Relaxed point defects in Hf2IrN2 (I4/mmm)

Each is one defect in a periodic cell, named by the atoms that it adds and removes. Nearby atoms may have rearranged, and its site needn't be the most stable one. Unless it was free, the lattice is the bulk crystal's, which may come from another functional.

One N vacancy (Hf26Ir13N25), relaxed in r2SCAN:
64
Lattice="-7.9091 1.5818 -6.1601 -1.5818 -7.9091 -6.1601 -1.5818 -7.9091 6.1601" pbc="T T T"
N -7.927 -7.897 -8.243
N -7.929 -4.756 -8.243
Hf -9.498 -9.484 -7.979
Hf -6.342 -6.327 -7.98
Ir -7.912 -11.079 -6.157
Ir -4.713 -7.903 -6.155
Ir -4.747 -4.741 -6.157
Ir -7.922 -1.543 -6.155
Ir -7.859 -7.945 -6.143
Ir -1.589 -7.909 -6.06
Ir -7.882 -4.688 -6.143
Hf -9.509 -12.666 -4.303
Hf -6.341 -12.65 -4.315
Hf -9.499 -9.495 -4.324
Hf -6.329 -9.496 -4.315
Hf -3.16 -9.48 -4.303
Hf -6.331 -6.328 -4.324
Hf -3.16 -6.339 -4.303
Hf -6.331 -3.158 -4.315
Hf -3.176 -3.17 -4.315
Hf -6.346 0.011 -4.303
N -7.924 -14.235 -4.043
N -7.928 -11.078 -4.046
N -4.742 -11.068 -4.046
N -7.918 -7.909 -4.044
N -4.746 -7.91 -4.043
N -4.748 -4.757 -4.046
N -1.591 -4.753 -4.043
N -7.917 -4.747 -4.044
N -7.916 -1.575 -4.043
N -4.758 -1.571 -4.046
N -6.337 -12.653 -2.105
N -3.17 -12.652 -2.105
N -9.5 -9.494 -2.105
N -6.333 -9.493 -2.105
N -3.159 -9.481 -2.083
N -6.332 -6.329 -2.105
N -3.161 -6.34 -2.083
N -6.333 -3.162 -2.105
N -3.173 -3.166 -2.105
N -3.174 0.001 -2.105
Hf -4.743 -14.249 -1.829
Hf -7.918 -11.068 -1.827
Hf -4.752 -11.078 -1.827
Hf -7.927 -7.896 -1.829
Hf -4.747 -7.91 -1.82
Hf -1.589 -7.909 -1.754
Hf -7.929 -4.756 -1.829
Hf -1.59 -4.752 -1.82
Hf -4.758 -4.747 -1.827
Hf -4.748 -1.581 -1.827
Hf -1.577 -1.572 -1.829
Ir -3.165 -12.695 0.006
Ir -6.341 -9.497 0.003
Ir -3.208 -9.547 0.017
Ir -6.375 -6.333 0.006
Ir -3.227 -6.292 0.017
Ir -3.177 -3.158 0.003
Hf -4.757 -7.909 1.836
Hf -1.589 -7.909 1.788
Hf -1.589 -4.742 1.836
N -3.171 -9.49 2.116
N -3.17 -6.328 2.116
N -1.59 -7.909 3.98
